Relaxed structures from a DFT study of the aqueous half-reaction [CrF(H2O)5]²⁺ + e⁻ ⇌ [CrF(H2O)5]⁺

They can include metastable forms and fragments. Learned potentials proposed many of the starting structures.

A dissolved species (1 Cr, 1 F, 8 H and 4 O atoms, charge +1, quintet), relaxed in B3LYP-D4 in a continuum of water:
14
pbc="F F F"
Cr 0.096 0.654 -0.082
F 1.503 1.874 -0.474
O 1.442 -1.311 0.151
O -1.567 -0.544 0.377
O -0.245 0.346 -2.121
O 0.207 1.14 1.949
H -0.031 0.463 2.604
H -1.615 -1.41 -0.063
H 1.434 -1.903 -0.618
H -1.155 0.186 -2.422
H -2.449 -0.149 0.272
H 1.031 1.545 2.265
H 1.213 -1.88 0.903
H 0.136 0.989 -2.742

A dissolved species (1 Cr, 1 F, 10 H and 5 O atoms, charge +1, quintet), relaxed in B3LYP-D4 in a continuum of water:
17
pbc="F F F"
Cr 0.071 -0.49 -0.143
F -0.003 -2.325 -0.682
O 2.249 -0.024 -1.225
O -2.072 -0.551 1.11
O 0.167 1.526 0.482
O 1.127 -1.024 1.629
O -0.909 0.105 -1.935
H 2.91 0.399 -0.654
H 2.192 0.554 -2.002
H -2.804 -0.053 0.714
H -2.031 -0.235 2.027
H 0.645 2.147 -0.092
H -0.673 1.96 0.701
H 0.977 -1.918 1.977
H 1.053 -0.427 2.391
H -1.455 -0.56 -2.385
H -1.443 0.916 -1.912

A dissolved species (1 Cr, 1 F, 6 H and 3 O atoms, charge +1, quintet), relaxed in B3LYP-D4 in a continuum of water:
11
pbc="F F F"
Cr -0.279 -0.42 -0.114
F -1.528 -1.67 -0.775
O -1.401 -0.123 1.587
O 0.97 -0.763 -1.717
O 1.112 0.916 0.633
H -2.35 -0.331 1.564
H -1.31 0.7 2.096
H 0.594 -1.167 -2.517
H 1.588 -0.075 -2.016
H 1.779 1.298 0.038
H 0.826 1.636 1.221

A dissolved species (1 Cr, 1 F, 8 H and 4 O atoms, charge +1, quintet), relaxed in B3LYP-D4 in a continuum of water:
14
pbc="F F F"
Cr 0.091 0.731 -0.07
F 1.59 1.849 -0.42
O 1.296 -1.328 0.096
O -1.671 -0.331 0.352
O -0.303 0.569 -2.115
O 0.22 1.162 1.972
H -0.169 0.535 2.603
H -1.657 -1.29 0.194
H 1.192 -1.956 -0.636
H 0.425 0.743 -2.733
H -2.505 -0.012 -0.031
H 1.087 1.411 2.333
H 1.156 -1.856 0.898
H -0.753 -0.227 -2.442

A dissolved species (1 Cr, 1 F, 8 H and 4 O atoms, charge +1, quintet), relaxed in B3LYP-D4 in a continuum of water:
14
pbc="F F F"
Cr 0.101 0.631 -0.086
F 1.511 1.849 -0.478
O 1.468 -1.321 0.156
O -1.564 -0.56 0.374
O -0.226 0.309 -2.126
O 0.188 1.13 1.943
H -0.013 0.446 2.602
H -1.806 -1.262 -0.253
H 1.533 -1.865 -0.644
H -1.134 0.159 -2.439
H -2.393 -0.103 0.593
H 0.993 1.577 2.255
H 1.171 -1.935 0.847
H 0.172 0.944 -2.745

A dissolved species (1 Cr, 1 F, 8 H and 4 O atoms, charge +1, quintet), relaxed in B3LYP-D4 in a continuum of water:
14
pbc="F F F"
Cr 0.087 0.659 -0.08
F 1.481 1.893 -0.473
O 1.444 -1.295 0.171
O -1.568 -0.548 0.38
O -0.236 0.335 -2.119
O 0.191 1.152 1.951
H -0.043 0.472 2.604
H -1.591 -1.434 -0.018
H 1.515 -1.845 -0.625
H -1.138 0.149 -2.429
H -2.454 -0.174 0.243
H 1.014 1.56 2.268
H 1.161 -1.907 0.869
H 0.136 0.982 -2.741

A dissolved species with 12 outer waters (1 Cr, 1 F, 34 H and 17 O atoms, charge +1, quintet), relaxed in B3LYP-D4 in a continuum of water:
53
pbc="F F F"
Cr 0.487 -0.079 0.234
F 0.553 -2.041 -0.008
O 2.911 0.103 -0.54
O -1.828 0.035 1.335
O 0.542 2.003 0.476
O 1.185 -0.387 2.195
O -0.293 0.137 -1.699
H 3.167 -0.848 -0.559
H 2.77 0.366 -1.474
H -2.572 -0.326 0.803
H -1.723 -0.543 2.119
H 1.079 2.535 -0.183
H -0.35 2.424 0.546
H 0.514 -0.88 2.727
H 1.375 0.454 2.678
H -0.548 -0.723 -2.146
H -1.094 0.72 -1.754
O -2.568 1.595 -1.672
H -2.488 2.17 -0.874
H -2.851 2.168 -2.401
O 1.943 1.168 -2.924
H 1.065 0.804 -2.658
H 2.039 0.997 -3.872
O 4.239 2.312 0.35
H 4.043 2.456 1.289
H 3.844 1.43 0.14
O 3.08 -2.661 -0.509
H 3.492 -3.042 0.28
H 2.122 -2.567 -0.283
O -2.797 -3.089 -1.056
H -3.221 -2.223 -0.857
H -2.297 -3.317 -0.242
O -1.162 -3.551 1.205
H -0.837 -4.46 1.292
H -0.443 -3.048 0.735
O -0.941 -1.76 3.258
H -1.059 -2.548 2.673
H -1.168 -2.041 4.157
O -3.804 -0.574 -0.511
H -3.506 0.2 -1.045
H -4.734 -0.41 -0.297
O 2.128 3.332 -1.194
H 2.944 3.118 -0.685
H 2.131 2.689 -1.938
O -2.053 2.647 0.788
H -2.459 3.287 1.391
H -2.109 1.757 1.22
O 1.561 2.17 3.05
H 1.276 2.325 2.121
H 2.481 2.472 3.09
O -0.975 -2.16 -2.848
H -1.44 -2.043 -3.691
H -1.648 -2.554 -2.231

A dissolved species with 12 outer waters (1 Cr, 1 F, 34 H and 17 O atoms, charge +1, quintet), relaxed in B3LYP-D4 in a continuum of water:
53
pbc="F F F"
Cr 0.275 -0.159 -0.408
F -0.307 -2.059 -0.499
O 2.318 -0.572 -1.885
O -1.804 0.572 0.844
O 0.979 1.795 -0.272
O 1.312 -0.544 1.382
O -0.725 0.226 -2.214
H 3.002 -0.772 -1.212
H 2.499 0.344 -2.182
H -2.617 0.18 0.44
H -1.82 0.325 1.798
H 1.519 2.073 -1.058
H 0.27 2.466 -0.135
H 1.072 -1.429 1.752
H 1.161 0.138 2.099
H -1.417 -0.443 -2.41
H -1.135 1.12 -2.343
O 0.592 -3.148 1.736
H 0.2 -2.927 0.857
H 1.489 -3.52 1.552
O 2.421 2.197 -2.499
H 3.204 2.768 -2.495
H 1.784 2.603 -3.146
O 3.774 -1.292 0.417
H 4.558 -0.848 0.775
H 3.001 -0.896 0.883
O -1.647 -0.044 3.521
H -2.354 0.198 4.137
H -1.426 -0.996 3.707
O -2.377 -1.979 -2.076
H -2.536 -2.735 -2.661
H -1.624 -2.226 -1.482
O -1.664 2.746 -2.485
H -1.655 3.027 -1.535
H -2.567 2.896 -2.805
O 0.745 1.248 3.27
H -0.159 0.893 3.456
H 0.597 2.108 2.847
O -0.892 -2.604 3.953
H -0.354 -2.87 3.167
H -1.622 -3.24 3.989
O 0.521 3.288 -4.083
H -0.295 3.138 -3.55
H 0.375 2.8 -4.908
O -3.99 -0.565 -0.369
H -4.501 0.085 -0.873
H -3.53 -1.114 -1.047
O 3.19 -3.891 1.206
H 3.303 -4.489 0.451
H 3.504 -3.012 0.887
O -1.357 3.112 0.171
H -1.65 2.234 0.54
H -1.64 3.797 0.794

A dissolved species with 12 outer waters (1 Cr, 1 F, 32 H and 16 O atoms, charge +1, quintet), relaxed in B3LYP-D4 in a continuum of water:
50
pbc="F F F"
Cr -0.262 1.697 0.688
F 1.276 2.905 0.618
O 0.948 -0.323 0.244
O -2.073 0.728 0.886
O -0.531 1.982 -1.343
O -0.091 1.627 2.763
H -0.211 0.714 3.149
H -2.142 -0.243 0.704
H 0.508 -0.935 -0.399
H -1.052 1.313 -1.854
H -2.853 1.144 0.43
H 0.785 1.951 3.074
H 1.25 -0.87 1.004
H 0.331 2.091 -1.83
O -4.179 1.721 -0.467
H -4.961 1.889 0.081
H -4.359 0.866 -0.922
O 3.951 0.431 2.053
H 3.522 1.239 2.421
H 3.859 0.536 1.082
O -0.28 -0.878 3.688
H -0.971 -1.348 3.195
H 0.571 -1.194 3.299
O 2.478 2.624 2.88
H 2.797 3.437 3.3
H 2.133 2.883 1.982
O -4.134 -0.765 -1.616
H -3.672 -1.317 -0.941
H -4.803 -1.331 -2.029
O -2.405 -1.876 0.196
H -1.631 -2.064 -0.395
H -2.476 -2.618 0.814
O 1.882 2.239 -2.53
H 1.931 1.843 -3.413
H 2.459 1.674 -1.96
O -1.833 0.098 -2.814
H -2.733 -0.181 -2.515
H -1.907 0.286 -3.762
O -0.364 -1.855 -1.553
H 0.045 -2.57 -2.095
H -0.801 -1.226 -2.173
O 2.091 -1.493 2.466
H 2.503 -2.369 2.451
H 2.832 -0.832 2.391
O 3.268 0.619 -0.743
H 2.414 0.214 -0.431
H 3.733 -0.092 -1.21
O 0.771 -3.864 -3.056
H 0.655 -4.74 -2.656
H 1.732 -3.768 -3.153

A dissolved species with 12 outer waters (1 Cr, 1 F, 32 H and 16 O atoms, charge +1, quintet), relaxed in B3LYP-D4 in a continuum of water:
50
pbc="F F F"
Cr -0.566 0.507 0.731
F 0.358 2.156 0.155
O 1.465 -0.894 0.82
O -1.85 -0.988 1.336
O -0.895 -0.016 -1.267
O -0.329 1.065 2.699
H -0.436 0.329 3.363
H -1.577 -1.916 1.124
H 1.379 -1.478 0.038
H -1.845 -0.094 -1.554
H -2.781 -0.868 0.999
H 0.536 1.503 2.92
H 1.381 -1.499 1.592
H -0.51 0.68 -1.867
O 0.499 -2.383 -1.338
H -0.036 -1.574 -1.519
H 0.79 -2.725 -2.196
O 2.082 2.198 3.208
H 2.564 1.726 3.904
H 2.533 1.95 2.367
O -0.848 -3.445 0.767
H -1.388 -4.234 0.612
H -0.379 -3.247 -0.08
O 0.067 2.163 -2.479
H 0.286 2.379 -1.542
H 0.93 2.086 -2.958
O -0.469 -0.966 4.453
H -0.04 -1.68 3.922
H -1.375 -1.274 4.609
O -3.425 0.138 -2.16
H -3.675 -0.434 -2.901
H -3.239 1.034 -2.551
O 2.867 1.466 0.634
H 2.006 1.879 0.381
H 2.602 0.521 0.722
O -4.287 -0.447 0.382
H -4.926 -1.175 0.352
H -4.096 -0.227 -0.56
O 0.822 -2.723 2.8
H 0.226 -3.168 2.151
H 1.423 -3.407 3.13
O 2.478 1.917 -3.733
H 3.154 1.821 -3.014
H 2.523 1.088 -4.232
O -2.612 2.565 -3.033
H -2.763 2.796 -3.962
H -1.633 2.491 -2.938
O 4.29 1.764 -1.69
H 4.907 1.02 -1.764
H 3.812 1.621 -0.833
